Relaxed structures from a DFT study of the reaction O-H* + (O)2Zr(C5H5)(NMe2)* → (O)3Zr(C5H5)* + HNMe2 (later ligand exchange; following O-H* + ZrCp(NMe2)3 → O-Zr(C5H5)(NMe2)2* + HNMe2 and then O-H* + O-Zr(C5H5)(NMe2)2* → (O)2Zr(C5H5)(NMe2)* + HNMe2; the grafted Zr is bonded to two O of the surface) on amorphous SiO2 with 4.1 OH per nm²

They can include metastable forms and reference structures, such as a clean host or a free molecule. Learned potentials proposed many of the starting structures, and made any amorphous part.

A slab (C5H14O60Si29Zr), relaxed in r2SCAN+rVV10 with the first 34 atoms held:
109
Lattice="12.0481 0 0 -0.1842 12.0409 0 0 0 27.5" pbc="T T F"
H 6.495 8.504 6
H 1.397 2.37 6.221
H 5.891 4.253 6.189
H 11.44 11.547 6.236
O 0.269 11.59 6.618
O 0.771 2.226 6.933
O 8.161 3.645 7.092
H 10.634 4.226 7.212
Si 6.606 3.958 7.436
Si 6.571 8.685 7.449
Si 0.771 0.764 7.654
O 7.192 10.182 7.744
H 2.94 4.14 7.884
Si 9.444 3.98 8.027
O 5.941 2.668 8.148
O 7.549 7.546 8.092
O 5.076 8.57 8.086
O 2.237 0.405 8.21
O 6.488 5.182 8.481
O 9.145 0.083 8.704
O 11.695 0.874 8.784
O 9.067 5.368 8.81
O 3.884 10.753 8.875
O 9.703 2.679 8.951
Si 7.654 6.183 8.968
Si 7.948 10.878 9
Si 3.326 0.06 9.346
Si 10.2 1.178 9.301
Si 4.285 9.267 9.312
O 8.806 9.659 9.647
O 2.968 8.441 9.835
O 6.863 11.426 10.101
O 5.329 9.28 10.562
O 2.308 11.819 10.685
Si 3.01 4.293 9.319
O 3.024 5.89 9.438
O 4.47 1.166 9.662
Si 5.353 2.524 9.66
O 4.375 3.753 9.983
O 1.808 3.561 10.122
O 7.319 6.404 10.539
Si 2.845 7.013 10.552
O 6.511 2.674 10.791
O 10.366 1.112 10.894
O 1.388 6.76 11.216
Si 9.143 9.502 11.255
O 11.727 3.312 11.5
Si 1.295 3.293 11.637
O 4.113 7.033 11.577
O 9.03 3.228 11.734
O 8.976 7.971 11.715
O 10.568 10.065 11.718
Si 7.07 11.53 11.711
O 7.985 0.895 11.901
Si 10.443 2.41 11.86
Si 4.953 8.396 11.911
Si 7.61 2.453 11.954
Si 7.647 7.078 11.961
Si 1.984 0.255 12.136
O 8.069 10.345 12.125
O 1.907 1.889 12.209
O 0.325 11.723 12.34
O 6.389 7.967 12.495
O 1.727 4.551 12.595
Si 1.171 6.086 12.68
O 5.848 11.483 12.782
O 4.011 9.27 12.883
Si 11.431 10.598 12.98
O 7.948 6.057 13.181
O 10.691 1.888 13.35
O 11.704 6.078 13.252
O 2.702 11.574 13.28
O 7.12 2.714 13.48
O 0.148 9.278 13.525
O 1.958 7.147 13.636
Si 3.33 10.245 13.982
O 10.654 11.385 14.198
Si 1.143 8.338 14.411
Si 5.881 11.378 14.437
O 8.662 0.674 14.491
Si 10.28 0.856 14.522
Si 8.282 6.502 14.718
Si 7.489 1.782 14.79
Si 11.22 6.338 14.805
O 9.781 7.086 14.785
H 7.928 10.632 14.768
O 2.28 9.393 14.897
O 7.027 10.322 14.927
O 4.492 10.766 14.963
O 6.213 0.821 15.077
H 7.084 8.412 15.121
O 0.208 7.47 15.438
O 7.204 7.482 15.377
H 7.597 4.498 15.604
O 11.084 4.919 15.553
O 8.332 5.134 15.642
O 10.666 1.682 15.854
O 7.999 2.723 15.968
Zr 9.896 3.498 16.41
H 11.178 5.664 18.321
H 0.242 3.225 18.392
C 11.24 3.448 18.508
C 10.654 4.734 18.476
C 9.256 4.577 18.602
H 8.524 5.37 18.569
H 10.328 1.426 18.705
C 10.202 2.497 18.683
C 8.979 3.193 18.74
H 7.999 2.748 18.815

A slab (C5H14O60Si29Zr), relaxed in r2SCAN+rVV10 with the first 34 atoms held:
109
Lattice="12.0481 0 0 -0.1842 12.0409 0 0 0 27.5" pbc="T T F"
H 6.495 8.504 6
H 1.397 2.37 6.221
H 5.891 4.253 6.189
H 11.44 11.547 6.236
O 0.269 11.59 6.618
O 0.771 2.226 6.933
O 8.161 3.645 7.092
H 10.634 4.226 7.212
Si 6.606 3.958 7.436
Si 6.571 8.685 7.449
Si 0.771 0.764 7.654
O 7.192 10.182 7.744
H 2.94 4.14 7.884
Si 9.444 3.98 8.027
O 5.941 2.668 8.148
O 7.549 7.546 8.092
O 5.076 8.57 8.086
O 2.237 0.405 8.21
O 6.488 5.182 8.481
O 9.145 0.083 8.704
O 11.695 0.874 8.784
O 9.067 5.368 8.81
O 3.884 10.753 8.875
O 9.703 2.679 8.951
Si 7.654 6.183 8.968
Si 7.948 10.878 9
Si 3.326 0.06 9.346
Si 10.2 1.178 9.301
Si 4.285 9.267 9.312
O 8.806 9.659 9.647
O 2.968 8.441 9.835
O 6.863 11.426 10.101
O 5.329 9.28 10.562
O 2.308 11.819 10.685
Si 3.019 4.302 9.319
O 3.052 5.899 9.427
O 4.465 1.162 9.652
Si 5.348 2.514 9.651
O 4.376 3.745 9.989
O 1.801 3.61 10.13
O 7.338 6.439 10.53
Si 2.859 7.013 10.547
O 6.522 2.608 10.759
O 10.325 1.111 10.899
O 1.394 6.765 11.198
Si 9.149 9.506 11.249
O 11.711 3.312 11.475
Si 1.28 3.325 11.638
O 4.127 7.022 11.572
O 8.991 3.223 11.696
O 10.57 10.123 11.651
Si 7.053 11.523 11.707
Si 10.412 2.43 11.843
O 8.998 7.986 11.755
Si 4.979 8.379 11.916
Si 7.577 2.461 11.968
Si 7.694 7.044 11.979
Si 1.984 0.288 12.132
O 7.932 0.884 12.064
O 8.073 10.347 12.124
O 1.928 1.928 12.192
O 0.297 11.835 12.385
O 6.404 7.894 12.531
O 1.672 4.587 12.613
Si 1.14 6.136 12.673
O 5.785 11.375 12.695
O 4.011 9.236 12.881
Si 11.35 10.71 12.946
O 8.059 5.905 13.06
O 11.671 6.158 13.25
O 2.719 11.588 13.248
O 10.644 1.952 13.343
O 7.013 2.862 13.429
O 0.096 9.422 13.518
O 1.887 7.235 13.624
Si 3.346 10.259 13.955
O 10.401 11.459 14.071
H 7.867 10.328 14.274
Si 1.09 8.463 14.374
Si 5.886 11.356 14.353
Si 10.224 0.958 14.541
Si 8.552 5.646 14.587
O 8.642 1.187 14.845
Si 7.221 1.998 14.812
O 6.112 0.831 14.872
O 9.15 4.183 14.922
Si 11.335 6.37 14.855
O 9.745 6.703 14.949
O 2.26 9.463 14.87
O 7.109 10.432 14.858
O 4.52 10.733 14.939
H 6.609 6.475 15.391
O 0.126 7.666 15.417
O 11.727 5.015 15.638
O 7.271 5.809 15.592
O 10.997 1.603 15.804
H 6.964 3.878 15.981
O 6.943 2.92 16.104
Zr 10.529 3.529 16.228
H 8.109 4.743 17.854
C 9.051 4.282 18.111
H 8.532 2.118 18.203
H 10.446 6.015 18.187
C 9.275 2.894 18.311
C 10.278 4.954 18.297
C 10.639 2.715 18.624
C 11.265 3.983 18.598
H 11.132 1.769 18.785
H 0.267 4.181 18.758

A slab (C5H14O60Si29Zr), relaxed in r2SCAN+rVV10 with the first 34 atoms held:
109
Lattice="12.0481 0 0 -0.1842 12.0409 0 0 0 27.5" pbc="T T F"
H 6.495 8.504 6
H 1.397 2.37 6.221
H 5.891 4.253 6.189
H 11.44 11.547 6.236
O 0.269 11.59 6.618
O 0.771 2.226 6.933
O 8.161 3.645 7.092
H 10.634 4.226 7.212
Si 6.606 3.958 7.436
Si 6.571 8.685 7.449
Si 0.771 0.764 7.654
O 7.192 10.182 7.744
H 2.94 4.14 7.884
Si 9.444 3.98 8.027
O 5.941 2.668 8.148
O 7.549 7.546 8.092
O 5.076 8.57 8.086
O 2.237 0.405 8.21
O 6.488 5.182 8.481
O 9.145 0.083 8.704
O 11.695 0.874 8.784
O 9.067 5.368 8.81
O 3.884 10.753 8.875
O 9.703 2.679 8.951
Si 7.654 6.183 8.968
Si 7.948 10.878 9
Si 3.326 0.06 9.346
Si 10.2 1.178 9.301
Si 4.285 9.267 9.312
O 8.806 9.659 9.647
O 2.968 8.441 9.835
O 6.863 11.426 10.101
O 5.329 9.28 10.562
O 2.308 11.819 10.685
Si 3.007 4.298 9.316
O 3.037 5.895 9.42
O 4.469 1.164 9.659
Si 5.346 2.523 9.656
O 4.367 3.749 9.984
O 1.797 3.584 10.123
O 7.327 6.419 10.536
Si 2.855 7.009 10.542
O 6.5 2.664 10.791
O 10.347 1.114 10.897
O 1.395 6.753 11.197
Si 9.144 9.502 11.257
O 11.721 3.307 11.503
Si 1.291 3.306 11.639
O 4.126 7.02 11.564
O 9.007 3.226 11.721
O 8.986 7.974 11.725
O 10.557 10.106 11.711
Si 7.059 11.514 11.709
O 7.953 0.887 11.945
Si 10.426 2.418 11.855
Si 4.963 8.383 11.909
Si 7.593 2.452 11.955
Si 7.664 7.062 11.976
Si 1.988 0.269 12.135
O 8.068 10.342 12.127
O 1.923 1.906 12.201
O 0.317 11.771 12.353
O 6.395 7.95 12.507
O 1.715 4.563 12.601
Si 1.168 6.104 12.668
O 5.825 11.422 12.76
O 3.992 9.25 12.862
Si 11.409 10.648 12.978
O 7.972 5.998 13.144
O 11.699 6.113 13.231
O 2.711 11.578 13.269
O 10.641 1.917 13.355
O 7.092 2.725 13.484
O 0.131 9.329 13.511
O 1.94 7.183 13.618
Si 3.319 10.233 13.96
O 10.616 11.435 14.194
Si 1.123 8.378 14.387
Si 5.867 11.301 14.411
Si 10.242 0.903 14.543
O 8.622 0.719 14.561
Si 8.331 6.257 14.727
H 7.923 10.508 14.688
Si 7.381 1.743 14.758
Si 11.242 6.377 14.792
O 9.766 7.03 14.775
O 2.259 9.417 14.885
O 7.018 10.273 14.918
O 6.135 0.764 15.018
O 4.486 10.701 14.957
H 7.025 8.041 15.208
O 0.189 7.537 15.422
O 8.528 4.856 15.495
O 7.195 7.128 15.472
O 11.273 4.965 15.571
O 10.609 1.759 15.859
H 7.566 3.64 15.851
O 7.723 2.674 16.055
Zr 9.988 3.656 16.377
H 10.984 5.95 18.259
H 0.289 3.644 18.438
C 10.55 4.976 18.426
C 11.266 3.756 18.517
C 9.174 4.683 18.528
H 8.367 5.396 18.454
C 10.33 2.712 18.7
C 9.039 3.281 18.696
H 10.559 1.66 18.763
H 8.108 2.74 18.767

A slab (C5H14O60Si29Zr), relaxed in r2SCAN+rVV10 with the first 34 atoms held:
109
Lattice="12.0481 0 0 -0.1842 12.0409 0 0 0 27.5" pbc="T T F"
H 6.495 8.504 6
H 1.397 2.37 6.221
H 5.891 4.253 6.189
H 11.44 11.547 6.236
O 0.269 11.59 6.618
O 0.771 2.226 6.933
O 8.161 3.645 7.092
H 10.634 4.226 7.212
Si 6.606 3.958 7.436
Si 6.571 8.685 7.449
Si 0.771 0.764 7.654
O 7.192 10.182 7.744
H 2.94 4.14 7.884
Si 9.444 3.98 8.027
O 5.941 2.668 8.148
O 7.549 7.546 8.092
O 5.076 8.57 8.086
O 2.237 0.405 8.21
O 6.488 5.182 8.481
O 9.145 0.083 8.704
O 11.695 0.874 8.784
O 9.067 5.368 8.81
O 3.884 10.753 8.875
O 9.703 2.679 8.951
Si 7.654 6.183 8.968
Si 7.948 10.878 9
Si 3.326 0.06 9.346
Si 10.2 1.178 9.301
Si 4.285 9.267 9.312
O 8.806 9.659 9.647
O 2.968 8.441 9.835
O 6.863 11.426 10.101
O 5.329 9.28 10.562
O 2.308 11.819 10.685
Si 3.01 4.293 9.319
O 3.026 5.89 9.438
O 4.47 1.166 9.661
Si 5.353 2.523 9.66
O 4.375 3.753 9.983
O 1.808 3.562 10.122
O 7.32 6.404 10.539
Si 2.846 7.013 10.552
O 6.511 2.674 10.791
O 10.366 1.112 10.894
O 1.388 6.759 11.215
Si 9.143 9.502 11.256
O 11.727 3.312 11.5
Si 1.295 3.293 11.637
O 4.113 7.033 11.577
O 9.03 3.228 11.734
O 8.977 7.971 11.715
O 10.568 10.064 11.717
Si 7.07 11.53 11.711
O 7.986 0.895 11.9
Si 10.443 2.41 11.86
Si 4.953 8.397 11.912
Si 7.61 2.453 11.954
Si 7.647 7.078 11.962
Si 1.984 0.255 12.136
O 8.069 10.345 12.125
O 1.908 1.89 12.209
O 0.325 11.723 12.338
O 6.389 7.967 12.495
O 1.727 4.551 12.595
Si 1.171 6.086 12.68
O 5.848 11.484 12.783
O 4.012 9.271 12.883
Si 11.431 10.598 12.979
O 7.948 6.057 13.181
O 10.691 1.888 13.349
O 11.704 6.079 13.252
O 2.702 11.574 13.28
O 7.122 2.714 13.481
O 0.149 9.279 13.523
O 1.958 7.147 13.637
Si 3.33 10.245 13.982
O 10.655 11.385 14.196
Si 1.143 8.339 14.411
Si 5.881 11.379 14.437
O 8.663 0.673 14.491
Si 10.28 0.856 14.522
Si 8.282 6.5 14.719
Si 7.491 1.781 14.791
Si 11.221 6.339 14.805
O 9.78 7.086 14.784
H 7.927 10.631 14.768
O 2.28 9.394 14.897
O 7.027 10.322 14.927
O 4.492 10.767 14.963
O 6.214 0.822 15.077
H 7.083 8.409 15.122
O 0.208 7.471 15.437
O 7.203 7.48 15.378
H 7.6 4.495 15.607
O 11.086 4.92 15.552
O 8.334 5.133 15.644
O 10.667 1.68 15.854
O 8.001 2.723 15.968
Zr 9.898 3.497 16.41
H 11.333 5.568 18.322
H 0.209 3.052 18.403
C 11.226 3.354 18.513
C 10.739 4.681 18.477
C 9.333 4.631 18.596
H 8.663 5.477 18.558
H 10.162 1.407 18.712
C 10.119 2.485 18.686
C 8.951 3.272 18.735
H 7.941 2.902 18.807

A slab (C5H14O60Si29Zr), relaxed in r2SCAN+rVV10 with the first 34 atoms held:
109
Lattice="12.0481 0 0 -0.1842 12.0409 0 0 0 27.5" pbc="T T F"
H 6.495 8.504 6
H 1.397 2.37 6.221
H 5.891 4.253 6.189
H 11.44 11.547 6.236
O 0.269 11.59 6.618
O 0.771 2.226 6.933
O 8.161 3.645 7.092
H 10.634 4.226 7.212
Si 6.606 3.958 7.436
Si 6.571 8.685 7.449
Si 0.771 0.764 7.654
O 7.192 10.182 7.744
H 2.94 4.14 7.884
Si 9.444 3.98 8.027
O 5.941 2.668 8.148
O 7.549 7.546 8.092
O 5.076 8.57 8.086
O 2.237 0.405 8.21
O 6.488 5.182 8.481
O 9.145 0.083 8.704
O 11.695 0.874 8.784
O 9.067 5.368 8.81
O 3.884 10.753 8.875
O 9.703 2.679 8.951
Si 7.654 6.183 8.968
Si 7.948 10.878 9
Si 3.326 0.06 9.346
Si 10.2 1.178 9.301
Si 4.285 9.267 9.312
O 8.806 9.659 9.647
O 2.968 8.441 9.835
O 6.863 11.426 10.101
O 5.329 9.28 10.562
O 2.308 11.819 10.685
Si 3.018 4.303 9.319
O 3.05 5.9 9.426
O 4.465 1.163 9.652
Si 5.347 2.515 9.651
O 4.375 3.746 9.988
O 1.801 3.61 10.13
O 7.34 6.438 10.531
Si 2.859 7.013 10.548
O 6.521 2.613 10.759
O 10.326 1.112 10.899
O 1.394 6.766 11.199
Si 9.151 9.507 11.249
O 11.712 3.312 11.476
Si 1.28 3.325 11.638
O 4.128 7.021 11.571
O 10.577 10.12 11.647
O 8.992 3.225 11.692
Si 7.057 11.521 11.708
Si 10.412 2.431 11.842
O 9.001 7.986 11.753
Si 4.981 8.378 11.915
Si 7.578 2.463 11.966
Si 7.697 7.045 11.979
Si 1.986 0.288 12.133
O 7.93 0.887 12.061
O 8.081 10.353 12.122
O 1.929 1.928 12.191
O 0.299 11.835 12.391
O 6.405 7.892 12.529
O 1.673 4.588 12.613
Si 1.141 6.136 12.674
O 5.791 11.372 12.7
O 4.011 9.235 12.879
Si 11.35 10.708 12.945
O 8.063 5.906 13.06
O 2.723 11.588 13.248
O 10.643 1.954 13.342
O 11.672 6.16 13.25
O 7.019 2.867 13.429
O 0.095 9.422 13.522
O 1.889 7.236 13.624
Si 3.35 10.258 13.953
O 10.395 11.457 14.068
Si 1.092 8.463 14.375
H 7.941 10.454 14.415
Si 5.888 11.358 14.357
Si 10.222 0.958 14.538
Si 8.557 5.644 14.586
O 8.636 1.172 14.837
Si 7.222 1.998 14.809
O 6.105 0.839 14.863
O 9.159 4.18 14.92
Si 11.338 6.369 14.856
O 2.261 9.465 14.87
O 7.101 10.432 14.883
O 4.525 10.727 14.939
O 9.748 6.7 14.953
H 6.604 6.454 15.38
O 0.129 7.665 15.418
O 11.735 5.014 15.637
O 7.274 5.799 15.59
O 10.99 1.601 15.804
H 6.973 3.877 15.981
O 6.956 2.918 16.104
Zr 10.534 3.531 16.229
H 8.123 4.757 17.852
C 9.062 4.291 18.109
H 8.532 2.13 18.202
H 10.466 6.016 18.187
C 9.278 2.902 18.31
C 10.292 4.956 18.298
C 10.641 2.715 18.625
C 11.273 3.981 18.601
H 11.126 1.766 18.788
H 0.275 4.173 18.763
